Relaxed structures: I-42d AgInS2(110) on P-4m2 AlGaAs2(100) [zincblende (110)]

1 cell of AgInS2(110) on 2 of AlGaAs2(100), with [1-1-1] along [011]; the film is strained by +1.0% and −3.8% in the plane and +1.2% along its normal. The learned potential PET-MAD placed the film on the substrate, for up to three pairs of terminations. DFT then relaxed up to 6 Å on each side of the interface, with the rest of the substrate held and the rest of the film rigid, and the same atoms of each slab alone.

The interface (11 Ag, 12 Al, 24 As, 12 Ga, 11 In and 22 S atoms), relaxed in r2SCAN+rVV10:
92
Lattice="3.9959 5.6719 0 -3.9959 5.6719 0 0 0 60.48" pbc="T T F"
As -2.001 4.082 7.384
As 1.995 4.082 7.384
Ga -0.003 5.254 8.076
Ga -0.003 10.925 8.076
Al -1.998 2.846 9.516
Al 1.998 2.846 9.516
As -0.002 1.431 9.633
As -0.002 7.103 9.633
As -1.995 4.216 11.588
As 2.001 4.216 11.588
Ga 0.004 5.653 11.632
Ga 0.004 11.325 11.632
As 0 1.421 13.61
Al -1.998 2.836 13.61
Al 1.998 2.836 13.61
As 0 7.093 13.61
Ga 0 0 15.608
As -1.998 4.251 15.608
As 1.998 4.251 15.608
Ga 0 5.672 15.608
As 0 1.421 17.606
Al -1.998 2.836 17.606
Al 1.998 2.836 17.606
As 0 7.093 17.606
Ga 0 0 19.604
As -1.998 4.251 19.604
As 1.998 4.251 19.604
Ga 0 5.672 19.604
As 0 1.421 21.602
Al -1.998 2.836 21.602
Al 1.998 2.836 21.602
As 0 7.093 21.602
Ga 0 0 23.6
As -1.998 4.251 23.6
As 1.998 4.251 23.6
Ga 0 5.672 23.6
As 0.004 1.431 25.585
Al -2 2.845 25.616
As 0.003 7.098 25.577
Al -1.989 8.515 25.604
Ga 0.003 11.321 27.547
As -1.974 4.262 27.638
As 1.987 4.261 27.609
Ga 0.011 5.713 27.587
As 0.023 1.459 29.515
As -0.003 7.042 29.593
Al 1.941 8.436 29.588
Al -1.918 8.483 29.585
In -0.062 11.166 31.506
S -2.029 3.937 31.617
S 2.028 3.93 31.558
Ag 0.027 5.491 31.565
S -0.019 1.027 33.674
In 1.991 8.14 33.687
Ag -2.023 8.264 33.663
S -0.009 6.722 33.784
S -1.984 3.873 35.719
In -0.009 5.347 35.821
Ag -0.016 11.063 35.83
S 1.959 3.873 35.853
S -0.033 6.736 37.857
In -2.014 8.195 37.911
Ag 1.989 8.255 37.917
S 0.009 1.052 37.959
S 2.007 3.89 39.966
Ag -0.009 5.421 40.005
In -0.014 11.031 40.014
S -2.03 3.899 40.069
S -0.033 1.064 42.063
In 1.982 8.195 42.117
Ag -2.007 8.255 42.124
S 0.009 6.724 42.165
S -1.989 3.89 44.173
In -0.014 5.359 44.221
Ag -0.009 11.093 44.211
S 1.966 3.9 44.275
S -0.033 6.736 46.27
In -2.014 8.195 46.323
Ag 1.989 8.255 46.33
S 0.009 1.052 46.371
S 2.033 3.861 48.424
Ag -0.009 5.369 48.375
In 0.011 11.022 48.41
S -2.041 3.853 48.491
S 0.024 1.182 50.37
S -0.145 6.722 50.534
In 1.89 8.097 50.527
Ag 1.975 2.87 50.812
Ag -0.166 10.681 51.979
In 0.09 4.844 52.081
S -2.023 3.761 52.581
S 1.984 3.884 53.107

The strained slab of I-42d AgInS2(110) alone (11 Ag, 11 In and 22 S atoms), relaxed in r2SCAN+rVV10:
44
Lattice="3.9959 5.6719 0 -3.9959 5.6719 0 0 0 35.84" pbc="T T F"
S 2.005 3.924 6.92
S -1.982 3.807 7.48
In -0.108 10.549 7.97
Ag 0.18 5.051 8.069
Ag 2.012 2.886 9.207
S 0.13 1.082 9.52
In 2.099 8.139 9.53
S -0.031 6.888 9.678
S -1.964 3.89 11.568
S 1.941 3.878 11.616
In -0.02 5.384 11.639
Ag -0.026 11.054 11.667
S -0.011 6.768 13.67
In -1.991 8.227 13.724
Ag 2.012 8.287 13.731
S 0.032 1.084 13.772
S 2.03 3.922 15.78
Ag 0.014 5.453 15.818
In 0.009 11.063 15.828
S -2.007 3.931 15.882
S -0.011 1.096 17.876
In 2.005 8.227 17.93
Ag -1.984 8.287 17.937
S 0.032 6.756 17.978
S -1.966 3.922 19.986
In 0.009 5.391 20.034
Ag 0.014 11.125 20.024
S 1.989 3.931 20.089
S -0.011 6.768 22.083
In -1.991 8.227 22.137
Ag 2.012 8.287 22.143
S 0.032 1.084 22.185
S 2.056 3.892 24.237
Ag 0.014 5.401 24.188
In 0.034 11.053 24.223
S -2.018 3.885 24.305
S 0.047 1.214 26.183
S -0.122 6.754 26.347
In 1.913 8.129 26.34
Ag 1.998 2.902 26.625
Ag -0.143 10.713 27.792
In 0.113 4.876 27.894
S -2 3.793 28.394
S 2.007 3.915 28.92

The interface (11 Ag, 12 Al, 24 As, 12 Ga, 11 In and 22 S atoms), relaxed in r2SCAN+rVV10:
92
Lattice="3.9959 5.6719 0 -3.9959 5.6719 0 0 0 60.48" pbc="T T F"
As -0.009 1.241 7.377
As -0.009 6.913 7.377
Al -2.006 8.099 8.034
Al 1.989 8.099 8.034
Ga 0 0.022 9.524
Ga 0 5.694 9.524
As -1.999 4.26 9.616
As 1.997 4.26 9.616
As -0.003 1.404 11.591
As -0.003 7.076 11.591
Al -2 8.499 11.616
Al 1.996 8.499 11.616
Ga 0 0 13.602
As -1.998 4.251 13.602
As 1.998 4.251 13.602
Ga 0 5.672 13.602
As 0 1.421 15.599
Al -1.998 2.836 15.599
Al 1.998 2.836 15.599
As 0 7.093 15.599
Ga 0 0 17.597
As -1.998 4.251 17.597
As 1.998 4.251 17.597
Ga 0 5.672 17.597
As 0 1.421 19.595
Al -1.998 2.836 19.595
Al 1.998 2.836 19.595
As 0 7.093 19.595
Ga 0 0 21.593
As -1.998 4.251 21.593
As 1.998 4.251 21.593
Ga 0 5.672 21.593
As 0 1.421 23.591
Al -1.998 2.836 23.591
Al 1.998 2.836 23.591
As 0 7.093 23.591
As -1.999 4.251 25.579
As 2.001 4.26 25.581
Ga -3.988 5.675 25.591
Ga -0.005 5.674 25.602
As -0.009 1.43 27.587
Al -1.995 2.862 27.594
As 0.01 7.098 27.619
Al -1.999 8.494 27.559
As 2.019 4.282 29.53
Ga -3.911 5.628 29.539
Ga -0.075 5.562 29.538
As -2.014 4.162 29.621
S 0.014 1.103 31.54
In -2.063 8.312 31.532
S -0.04 6.771 31.612
Ag 2.007 8.312 31.623
Ag -0.074 11.128 33.648
S 1.949 3.866 33.683
In -0.037 5.311 33.681
S -2.049 3.911 33.804
S -0.014 6.708 35.72
Ag -2.04 8.223 35.84
In 1.956 8.187 35.827
S -0.073 1.042 35.855
S -2.071 3.904 37.861
Ag -0.049 5.423 37.921
In -0.055 11.036 37.915
S 1.968 3.893 37.963
S -0.031 1.058 39.97
In -2.051 8.199 40.019
Ag 1.949 8.262 40.009
S -0.072 6.74 40.073
S 1.925 3.904 42.067
In -0.055 5.364 42.121
Ag -0.049 11.095 42.128
S -2.028 3.893 42.169
S -0.031 6.73 44.177
In 1.944 8.199 44.225
Ag -2.046 8.262 44.215
S -0.072 1.068 44.279
S -2.071 3.904 46.274
Ag -0.049 5.423 46.334
In -0.055 11.036 46.327
S 1.968 3.893 46.376
S -0.005 1.029 48.428
In -2.026 8.19 48.414
Ag 1.95 8.209 48.379
S -0.083 6.693 48.495
S 1.983 4.022 50.374
S -2.182 3.89 50.538
In -0.147 5.265 50.531
Ag 3.933 5.71 50.816
Ag -2.204 7.849 51.983
In 2.049 7.684 52.085
S -0.065 6.601 52.585
S -0.053 1.052 53.111
